Relaxed structures from a DFT study of an ordered monolayer of the phosphonic acid C12H24F3O3P (R-PO(OH)2 → RPO3H* + H*, R = 12,12,12-trifluorododecyl, H* on a surface anion) on bare Cu2O(111)

They can include metastable forms, forms that only their symmetry keeps from distorting, and reference structures, such as a clean host or a free molecule. Many lattices were held, and may come from another functional. Learned potentials proposed many of the starting structures, and made any amorphous part.

A slab (12 C, 16 Cu, 3 F, 24 H, 11 O and 1 P atoms), relaxed in rev-vdW-DF2 with the first 12 atoms held:
67
Lattice="2.9912 -5.1809 0 2.9912 5.1809 0 0 0 48" pbc="T T F"
O 3.5 1.739 1
Cu 1.951 -2.578 1.627
Cu 3.378 0.077 1.687
Cu 2.124 2.662 1.716
O 3.496 -1.709 2.111
Cu 0.98 -0.497 2.224
O 2.842 -4.786 3.472
Cu 3.041 -1.505 3.914
Cu 1.334 1.229 4.211
Cu 4.325 1.218 4.158
Cu 2.772 3.872 4.253
O 2.842 2.11 4.836
O 2.762 -1.357 5.784
Cu 1.285 -0.489 6.543
Cu 4.252 -0.502 6.546
Cu 2.774 -3.064 6.557
Cu 2.816 2.088 6.671
O 5.76 0.376 7.25
O 2.776 2.063 8.51
Cu 2.753 0.263 8.913
Cu 4.212 -2.242 8.968
Cu 1.297 -2.246 9.101
Cu 5.712 0.248 9.108
O 2.782 -1.384 9.805
H 3.046 -1.14 10.83
O 5.791 0.021 10.944
O 3.556 -0.772 12.061
P 4.811 0.088 12.123
H 2.023 -2.898 12.176
O 4.296 1.622 12.278
H 1.563 0.797 13.042
H 3.177 3.867 13.45
C 5.757 -0.3 13.607
C 0.893 0.705 13.915
H 3.445 -3.474 14.093
H 5.04 -0.367 14.445
H 3.412 1.551 14.686
H 2.222 -0.667 14.922
C 1.714 0.292 15.14
C 2.751 1.34 15.546
H 2.235 2.295 15.771
H 1.034 0.095 15.994
H 2.336 -3.054 16.261
H 4.081 -0.049 16.546
C 3.594 0.926 16.753
C 4.663 1.952 17.131
H 4.179 2.927 17.341
H 2.931 0.746 17.623
H 4.27 -2.467 17.868
H 2.993 -4.624 18.13
C 2.514 -3.646 18.337
C 3.585 -2.625 18.724
H 3.103 -1.647 18.915
H 4.837 1.363 19.205
H 3.13 3.391 19.587
H 1.916 1.181 19.752
C 1.395 2.137 19.955
C 2.411 3.189 20.403
H 4.878 -1.042 20.609
H 3.691 -3.251 20.79
F 2.096 -1.065 21.232
H 3.743 1.82 21.468
C 3.167 2.743 21.657
C 1.148 -1.41 22.173
F 0.533 -0.239 22.536
H 2.465 2.526 22.48
F 1.838 -1.852 23.265

A slab (12 C, 16 Cu, 3 F, 24 H, 11 O and 1 P atoms), relaxed in rev-vdW-DF2 with the first 12 atoms held:
67
Lattice="2.9912 -5.1809 0 2.9912 5.1809 0 0 0 48" pbc="T T F"
O 3.5 1.739 1
Cu 1.951 -2.578 1.627
Cu 3.378 0.077 1.687
Cu 2.124 2.662 1.716
O 3.496 -1.709 2.111
Cu 0.98 -0.497 2.224
O 2.842 -4.786 3.472
Cu 3.041 -1.505 3.914
Cu 1.334 1.229 4.211
Cu 4.325 1.218 4.158
Cu 2.772 3.872 4.253
O 2.842 2.11 4.836
O 2.75 -1.362 5.782
Cu 2.761 -3.071 6.546
Cu 1.275 -0.494 6.537
Cu 4.236 -0.507 6.544
Cu 2.797 2.101 6.67
O 5.747 0.369 7.23
O 2.722 2.078 8.505
Cu 2.716 0.286 8.924
Cu 4.185 -2.226 9.005
Cu 5.657 0.344 9.084
Cu 4.202 2.899 9.247
O 2.746 -1.362 9.821
H 2.865 -1.218 10.797
O 5.647 0.268 10.93
O 4.153 2.285 11.706
P 4.717 0.917 11.964
O 3.46 -0.152 12.162
H 2.636 0.339 12.369
H 1.393 1.85 12.764
C 2.632 -4.405 13.521
H 3.038 4.929 13.544
C 3.753 -3.369 13.676
H 3.316 -2.357 13.75
H 3.338 2.697 14.313
H 4.906 0.864 14.355
H 2.112 0.527 14.783
C 1.623 1.515 14.906
C 2.684 2.574 15.199
H 2.187 3.553 15.348
H 0.961 1.408 15.789
H 2.278 -1.792 15.86
H 3.996 1.247 16.301
C 3.524 2.241 16.431
C 1.615 -1.906 16.741
H 1.144 -0.915 16.893
H 2.858 2.136 17.31
H 4.213 -1.117 17.434
H 2.923 -3.256 17.815
C 2.453 -2.264 17.967
C 3.534 -1.235 18.302
H 3.061 -0.247 18.459
H 1.784 -2.384 18.842
H 3.089 4.8 19.128
H 1.865 2.601 19.366
C 4.342 -1.616 19.541
C 5.365 -0.558 19.953
H 4.847 0.4 20.138
H 3.65 -1.794 20.385
F 2.049 0.4 20.753
H 3.712 3.278 21.04
C 3.134 4.203 21.214
C 1.112 0.062 21.707
H 2.434 3.999 22.042
F 3.482 -3.949 22.063
F 1.814 -0.362 22.799

A slab (12 C, 16 Cu, 3 F, 24 H, 11 O and 1 P atoms), relaxed in rev-vdW-DF2 with the first 12 atoms held:
67
Lattice="2.9912 -5.1809 0 2.9912 5.1809 0 0 0 48" pbc="T T F"
O 3.5 1.739 1
Cu 1.951 -2.578 1.627
Cu 3.378 0.077 1.687
Cu 2.124 2.662 1.716
O 3.496 -1.709 2.111
Cu 0.98 -0.497 2.224
O 2.842 -4.786 3.472
Cu 3.041 -1.505 3.914
Cu 1.334 1.229 4.211
Cu 4.325 1.218 4.158
Cu 2.772 3.872 4.253
O 2.842 2.11 4.836
O 2.765 -1.359 5.785
Cu 1.285 -0.495 6.546
Cu 2.771 -3.067 6.555
Cu 4.249 -0.504 6.551
Cu 2.786 2.106 6.671
O 5.756 0.371 7.245
O 2.754 2.101 8.51
Cu 2.77 0.303 8.939
Cu 1.313 -2.197 8.97
Cu 2.82 -4.795 9.105
Cu 4.245 -2.205 9.137
O 2.743 -1.349 9.826
H 2.467 -1.192 10.835
O 2.778 -4.718 10.953
O 1.793 1.757 11.771
P 0.887 0.423 12.021
H 2.745 1.624 11.953
O 1.793 -0.796 12.082
H 4.304 -0.517 13.037
H 2.554 -3.473 13.485
C 3.026 -4.469 13.581
C 4.968 -0.361 13.906
H 2.481 3.851 14.082
H 0.792 0.788 14.382
H 2.42 -1.203 14.608
H 3.622 0.986 14.932
C 4.125 0.016 15.127
C 3.073 -1.034 15.485
H 3.576 -2.002 15.684
H 4.787 0.193 15.998
H 3.485 3.342 16.188
H 1.737 0.331 16.509
C 2.227 -0.646 16.698
C 1.161 -1.682 17.058
H 1.648 -2.66 17.244
H 2.888 -0.482 17.573
H 4.551 -2.464 17.786
H 2.836 4.871 18.096
C 3.316 3.888 18.277
C 2.246 2.859 18.644
H 2.728 1.878 18.817
H 0.996 -1.142 19.146
H 2.702 -3.173 19.502
H 3.916 -0.966 19.695
C 4.437 -1.924 19.883
C 3.422 -2.982 20.319
H 0.955 1.247 20.512
H 2.142 3.452 20.719
F 3.747 1.25 21.149
H 2.087 -1.629 21.4
C 2.668 -2.55 21.579
C 4.696 1.592 22.09
H 3.372 -2.336 22.401
F 5.321 0.424 22.443
F 4.008 2.02 23.188

A slab (16 Cu and 8 O atoms), relaxed in rev-vdW-DF2 with the first 12 atoms held:
24
Lattice="2.9912 -5.1809 0 2.9912 5.1809 0 0 0 48" pbc="T T F"
O 3.5 1.739 1
Cu 1.951 -2.578 1.627
Cu 3.378 0.077 1.687
Cu 2.124 2.662 1.716
O 3.496 -1.709 2.111
Cu 0.98 -0.497 2.224
O 2.842 -4.786 3.472
Cu 3.041 -1.505 3.914
Cu 1.334 1.229 4.211
Cu 4.325 1.218 4.158
Cu 2.772 3.872 4.253
O 2.842 2.11 4.836
O 2.759 -1.404 5.763
Cu 1.26 -0.529 6.438
Cu 4.276 -0.491 6.377
Cu 2.776 -3.12 6.505
Cu 2.787 1.839 6.693
O 5.77 0.333 7.19
O 2.756 1.373 8.526
Cu 2.527 4.199 8.554
Cu 2.862 -0.426 9.021
Cu 4.244 2.365 9.043
Cu 4.222 -2.917 9.102
O 2.755 -2.085 9.768

A slab (24 C, 48 Cu, 6 F, 48 H, 30 O and 2 P atoms), relaxed in rev-vdW-DF2 with the first 36 atoms held:
158
Lattice="8.9736 5.1809 0 0 10.3618 0 0 0 48" pbc="T T F"
O 0.509 6.92 1
O 6.491 6.92 1
O 3.5 12.101 1
Cu 1.951 7.784 1.627
Cu 7.934 7.784 1.627
Cu 4.942 12.965 1.627
Cu 2.124 2.662 1.716
Cu 0.387 5.258 1.687
Cu 6.369 5.258 1.687
Cu 5.116 7.843 1.716
Cu 3.378 10.439 1.687
Cu 8.107 13.024 1.716
O 0.505 3.472 2.111
O 3.496 8.653 2.111
O 6.487 13.834 2.111
Cu 3.972 4.684 2.224
Cu 0.98 9.865 2.224
Cu 6.963 9.865 2.224
O 2.842 5.576 3.472
O 8.824 5.576 3.472
O 5.833 10.757 3.472
Cu 0.05 3.676 3.914
Cu 6.032 3.676 3.914
Cu 3.041 8.857 3.914
Cu 1.334 1.229 4.211
Cu 1.334 6.399 4.158
Cu 4.325 6.41 4.211
Cu 7.316 6.399 4.158
Cu 4.325 11.579 4.158
Cu 7.316 11.591 4.211
Cu 2.772 3.872 4.253
Cu 5.763 9.053 4.253
Cu 8.754 14.234 4.253
O 2.842 2.11 4.836
O 5.833 7.291 4.836
O 8.824 12.472 4.836
O 5.768 3.83 5.748
O 2.758 9.04 5.759
O 8.678 9.014 5.755
Cu 1.21 4.675 6.479
Cu 2.782 7.323 6.509
Cu 8.708 7.316 6.53
Cu 1.289 9.899 6.542
Cu 4.233 9.893 6.541
Cu 7.227 9.9 6.536
Cu 4.287 4.627 6.572
Cu 7.232 4.663 6.589
Cu 2.786 2.115 6.695
Cu 5.782 7.311 6.704
Cu 8.777 12.483 6.677
Cu 5.745 12.556 6.67
O 2.752 5.54 7.088
O 8.74 5.581 7.217
O 5.73 10.775 7.238
O 2.776 2.18 8.537
O 8.699 12.523 8.501
Cu 5.725 5.289 8.612
O 5.733 7.214 8.567
Cu 7.022 13.56 8.725
Cu 4.436 3.233 8.832
Cu 2.761 5.509 8.93
Cu 1.309 8.216 8.9
Cu 8.691 10.709 8.865
Cu 1.18 3.01 8.955
Cu 4.191 8.173 8.966
Cu 7.255 8.155 9.045
Cu 2.75 10.739 8.955
Cu 8.543 5.554 9.061
Cu 5.757 11.008 9.073
O 2.747 9.057 9.635
O 8.71 9.058 9.707
O 2.64 5.717 10.74
O 7.134 13.511 10.76
O 4.598 3.195 10.877
O 8.291 5.388 10.944
O 5.829 11.301 10.899
H 7.816 14.835 11.046
H 0.085 4.407 11.08
P 5.878 12.787 11.326
H 0.15 0.186 11.462
H 3.468 3.53 11.795
O 0.442 4.913 11.927
H 1.853 8.002 11.851
P 1.988 5.151 11.994
O 2.671 3.796 12.412
H 5.577 5.188 12.621
H 1.608 10.565 12.634
C 1.64 7.76 12.908
H 0.54 7.716 13.016
C 6.013 12.791 13.13
H 7.653 14.188 13.239
C 2.238 6.387 13.263
H 3.334 6.467 13.366
H 6.601 11.887 13.367
H 5.385 7.758 13.53
H 5 12.636 13.54
H 7.481 6.391 13.607
H 3.307 8.956 13.57
C 5.861 4.963 13.668
C 1.555 10.217 13.689
C 6.679 14.033 13.733
C 2.232 8.852 13.803
H 0.907 2.556 14.02
H 0.488 10.118 13.959
H 3.123 11.655 14.088
H 4.91 4.81 14.217
H 1.844 6.012 14.22
C 6.63 6.143 14.269
C 5.788 7.399 14.497
H 7.397 8.848 14.521
H 5.268 10.164 14.607
C 2.21 11.277 14.585
H 6.915 13.819 14.791
C 1.299 2.089 14.942
H 2.173 8.531 14.86
H 4.912 7.138 15.125
H 2.88 3.531 15.182
H 7.071 5.832 15.235
C 6.566 8.528 15.179
H 0.626 4.728 15.322
H 0.428 1.708 15.506
C 5.698 9.737 15.534
H 2.546 10.795 15.521
H 7.282 11.21 15.686
C 2.027 3.144 15.775
H 5.073 12.423 15.799
H 7.032 8.132 16.101
H 4.836 9.397 16.143
C 1.149 4.318 16.209
H 0.676 7.048 16.229
H 2.822 5.689 16.265
C 6.443 10.831 16.303
H 2.462 2.662 16.671
H 4.996 4.349 16.694
C 5.539 11.998 16.707
H 0.35 3.959 16.884
C 1.948 5.427 16.895
F 0.615 9.548 16.891
H 7.157 13.438 16.922
H 2.844 8.052 17.043
C 1.142 6.697 17.169
H 6.906 10.392 17.208
H 4.702 11.615 17.32
C 6.256 13.115 17.473
C 5.326 3.954 17.67
C 2.024 7.809 17.741
H 2.369 5.049 17.845
F 7.027 5.638 17.798
H 0.315 6.478 17.866
C 1.274 9.088 18.007
H 4.42 3.655 18.221
C 5.93 5.11 18.424
F 2.111 10.099 18.405
H 6.604 12.744 18.452
F 5.027 6.145 18.551
H 2.49 7.501 18.691
F 0.33 8.946 18.985
F 6.317 4.774 19.689

A slab (48 Cu and 24 O atoms), relaxed in rev-vdW-DF2 with the first 36 atoms held:
72
Lattice="8.9736 5.1809 0 0 10.3618 0 0 0 48" pbc="T T F"
O 0.509 6.92 1
O 6.491 6.92 1
O 3.5 12.101 1
Cu 1.951 7.784 1.627
Cu 7.934 7.784 1.627
Cu 4.942 12.965 1.627
Cu 2.124 2.662 1.716
Cu 0.387 5.258 1.687
Cu 6.369 5.258 1.687
Cu 5.116 7.843 1.716
Cu 3.378 10.439 1.687
Cu 8.107 13.024 1.716
O 0.505 3.472 2.111
O 3.496 8.653 2.111
O 6.487 13.833 2.111
Cu 3.971 4.684 2.224
Cu 0.98 9.865 2.224
Cu 6.963 9.865 2.224
O 2.842 5.576 3.472
O 8.824 5.576 3.472
O 5.833 10.757 3.472
Cu 0.05 3.676 3.914
Cu 6.032 3.676 3.914
Cu 3.041 8.857 3.914
Cu 1.334 1.229 4.211
Cu 1.334 6.399 4.158
Cu 4.325 6.41 4.211
Cu 7.316 6.399 4.158
Cu 4.325 11.579 4.158
Cu 7.316 11.591 4.211
Cu 2.772 3.872 4.253
Cu 5.763 9.053 4.253
Cu 8.754 14.234 4.253
O 2.842 2.11 4.836
O 5.833 7.291 4.836
O 8.824 12.472 4.836
O 5.736 3.779 5.763
O 2.745 8.958 5.763
O 8.725 8.96 5.762
Cu 1.269 4.661 6.415
Cu 4.239 4.681 6.417
Cu 7.254 4.661 6.413
Cu 4.262 9.838 6.418
Cu 1.248 9.859 6.419
Cu 7.227 9.861 6.415
Cu 2.76 7.242 6.502
Cu 8.742 7.244 6.501
Cu 5.752 12.424 6.501
Cu 2.793 1.839 6.692
Cu 5.788 7.022 6.693
Cu 8.774 12.202 6.692
O 2.749 5.516 7.191
O 8.733 5.518 7.191
O 5.739 10.699 7.193
Cu 2.772 4.177 8.549
O 5.752 6.551 8.523
O 2.759 11.728 8.522
O 8.738 11.733 8.523
Cu 5.776 9.363 8.555
Cu 8.736 14.548 8.558
Cu 5.752 4.751 9.017
Cu 2.755 9.928 9.016
Cu 8.731 9.931 9.015
Cu 1.255 2.308 9.075
Cu 1.272 7.488 9.079
Cu 4.246 7.492 9.075
Cu 7.262 7.481 9.081
Cu 4.266 12.663 9.081
Cu 7.232 12.669 9.078
O 2.759 8.27 9.77
O 8.745 8.273 9.768
O 5.748 13.454 9.771

A slab (24 C, 48 Cu, 6 F, 48 H, 30 O and 2 P atoms), relaxed in rev-vdW-DF2 with the first 36 atoms held:
158
Lattice="-2.9912 15.5427 0 -5.9824 0 0 0 0 48" pbc="T T F"
O -2.482 1.739 1
O -5.474 6.92 1
O -2.482 12.101 1
Cu -1.04 2.603 1.627
Cu -4.031 7.784 1.627
Cu -7.022 12.965 1.627
Cu -2.604 0.077 1.687
Cu -3.858 2.662 1.716
Cu -5.595 5.258 1.687
Cu -6.849 7.843 1.716
Cu -2.604 10.439 1.687
Cu -3.858 13.024 1.716
O -5.477 3.472 2.111
O -2.486 8.653 2.111
O -5.477 13.834 2.111
Cu -2.011 4.684 2.224
Cu -5.002 9.865 2.224
Cu -7.993 15.046 2.224
O -0.15 0.395 3.472
O -3.141 5.576 3.472
O -6.132 10.757 3.472
Cu -5.933 3.676 3.914
Cu -2.941 8.857 3.914
Cu -5.933 14.038 3.914
Cu -4.649 1.229 4.211
Cu -1.657 1.218 4.158
Cu -4.649 6.399 4.158
Cu -1.658 6.41 4.211
Cu -7.64 11.579 4.158
Cu -4.649 11.591 4.211
Cu -3.211 3.872 4.253
Cu -6.202 9.053 4.253
Cu -3.211 14.234 4.253
O -3.14 2.11 4.836
O -6.132 7.291 4.836
O -3.14 12.472 4.836
O -6.276 3.864 5.718
O -3.206 8.984 5.776
O -6.251 14.229 5.755
Cu -7.692 9.876 6.485
Cu -4.681 9.903 6.483
Cu -6.212 12.534 6.531
Cu -7.722 15.095 6.517
Cu -4.767 15.074 6.505
Cu -6.314 2.182 6.561
Cu -4.787 4.658 6.575
Cu -1.763 4.654 6.591
Cu -3.188 7.277 6.575
Cu -3.243 2.179 6.69
Cu -6.11 7.183 6.687
Cu -3.165 12.546 6.698
O -0.274 0.412 7.166
O -6.191 10.789 7.159
O -3.28 5.526 7.274
O -3.359 2.295 8.524
O -6.094 7.039 8.531
Cu -5.113 3.037 8.636
Cu -6.264 5.14 8.643
O -3.181 12.586 8.555
Cu -1.673 8.047 8.8
Cu -3.162 10.742 8.832
Cu -3.3 0.482 8.899
Cu -1.574 3.088 8.852
Cu -4.566 8.017 8.933
Cu -6.208 10.279 8.939
Cu -0.263 0.639 9.007
Cu -4.723 13.512 9.031
Cu -2.839 5.593 9.087
Cu -7.624 13.514 9.056
O -3.113 9.012 9.445
O -6.164 14.394 9.73
O -6.015 9.503 10.584
O -0.246 0.812 10.837
O -1.715 2.935 10.896
O -2.46 5.576 10.923
H -2.757 9.338 11.083
H -2.128 4.67 11.171
H -2.766 0.029 11.348
H -1.809 6.321 11.279
P -1.274 1.653 11.624
O -6.835 7.365 11.735
P -6.759 8.878 11.796
O -2.232 9.536 11.923
O -2.532 0.738 12.006
H -4.647 10.84 12.07
H -4.674 2.744 12.239
H -5.804 4.06 12.608
H -5.971 11.629 12.936
H -2.78 12.213 12.872
C -5.382 3.117 13.002
C -5.191 10.85 13.028
C -0.526 2.09 13.197
C -5.844 9.474 13.234
H -2.859 4.141 13.285
H -5.063 8.715 13.423
H -6.119 1.154 13.635
H -3.963 13.303 13.618
H -4.001 5.402 13.74
C -3.328 12.417 13.812
H -6.751 13.694 13.786
H -1.312 2.47 13.872
C -3.535 4.463 14.1
H -6.522 9.466 14.105
C -4.206 11.205 14.141
C -4.617 3.401 14.294
H -6.967 5.54 14.305
H -3.544 10.335 14.315
H -7.938 14.808 14.47
H -4.156 2.463 14.659
C -7.363 13.886 14.689
H -2.137 6.765 14.823
C -8.319 12.717 14.935
H -4.745 15.007 14.907
H -5.32 3.726 15.085
C -1.647 5.825 15.147
H -4.747 11.382 15.091
H -7.72 11.806 15.132
C -2.71 4.745 15.355
H -5.062 6.886 15.356
H -2.927 0.64 15.516
H -2.222 3.81 15.696
C -5.415 15.228 15.758
H -6.235 8.106 15.867
H -2.898 12.904 15.871
C -6.455 14.115 15.899
H -5.934 13.167 16.137
H -5.842 0.824 16.196
H -3.384 5.042 16.181
C -5.732 7.177 16.188
C -6.784 6.087 16.394
H -3.247 8.388 16.353
H -6.291 5.15 16.71
H -1.103 1.939 16.804
H -7.091 14.329 16.781
H -4.461 9.537 16.943
C -0.587 0.985 17.011
C -4.597 15.387 17.041
H -1.468 6.372 17.232
C -3.905 8.622 17.21
F -7.274 9.984 17.248
H -4.073 14.436 17.256
F -3.877 2.136 17.434
C -4.894 7.475 17.431
H -4.349 6.563 17.742
H -2.298 0.009 17.887
F -2.828 11.252 18.179
C -5.828 1.083 18.347
F -5.417 3.44 18.302
H -5.564 7.733 18.274
C -2.14 10.076 18.327
C -4.83 2.207 18.421
C -3.052 8.884 18.453
H -5.277 0.15 18.555
H -2.417 8.014 18.685
H -0.558 1.237 19.175
H -3.691 9.07 19.332
F -7.324 10.225 19.432
F -4.151 2.209 19.612

A slab (48 Cu and 24 O atoms), relaxed in rev-vdW-DF2 with the first 36 atoms held:
72
Lattice="8.9736 5.1809 0 0 10.3618 0 0 0 48" pbc="T T F"
O 0.509 6.92 1
O 6.491 6.92 1
O 3.5 12.101 1
Cu 1.951 7.784 1.627
Cu 7.934 7.784 1.627
Cu 4.942 12.965 1.627
Cu 2.124 2.662 1.716
Cu 0.387 5.258 1.687
Cu 6.369 5.258 1.687
Cu 5.116 7.843 1.716
Cu 3.378 10.439 1.687
Cu 8.107 13.024 1.716
O 0.505 3.472 2.111
O 3.496 8.653 2.111
O 6.487 13.834 2.111
Cu 3.972 4.684 2.224
Cu 0.98 9.865 2.224
Cu 6.963 9.865 2.224
O 2.842 5.576 3.472
O 8.824 5.576 3.472
O 5.833 10.757 3.472
Cu 0.05 3.676 3.914
Cu 6.032 3.676 3.914
Cu 3.041 8.857 3.914
Cu 1.334 1.229 4.211
Cu 1.334 6.399 4.158
Cu 4.325 6.41 4.211
Cu 7.316 6.399 4.158
Cu 4.325 11.579 4.158
Cu 7.316 11.591 4.211
Cu 2.772 3.872 4.253
Cu 5.763 9.053 4.253
Cu 8.754 14.234 4.253
O 2.842 2.11 4.836
O 5.833 7.291 4.836
O 8.824 12.472 4.836
O 5.755 3.854 5.762
O 8.78 8.887 5.785
O 2.669 9.123 5.75
Cu 7.308 4.746 6.346
Cu 1.285 4.675 6.412
Cu 4.242 9.914 6.396
Cu 4.268 4.755 6.452
Cu 2.689 7.398 6.465
Cu 7.294 9.777 6.47
Cu 5.799 12.476 6.454
Cu 8.705 7.215 6.628
Cu 1.173 9.881 6.594
Cu 2.808 2.118 6.692
Cu 5.606 7.342 6.683
Cu 8.729 12.282 6.685
O 2.752 5.646 7.082
O 5.807 10.713 7.074
O 8.685 5.524 7.431
O 5.327 7.409 8.53
O 8.614 12.068 8.538
O 2.817 2.167 8.563
Cu 7.526 4.872 8.792
Cu 5.075 10.764 8.832
Cu 2.399 5.029 8.852
Cu 4.394 3.08 9.011
Cu 5.213 5.587 8.961
Cu 1.05 8.037 8.974
Cu 7.027 8.043 8.98
Cu 3.845 8.393 9.043
Cu 6.971 12.876 8.957
Cu 1.189 2.881 9.097
Cu 8.723 10.297 9.061
Cu 2.62 10.76 9.095
O 5.932 3.96 9.614
O 2.318 9.098 9.743
O 8.572 8.62 9.758
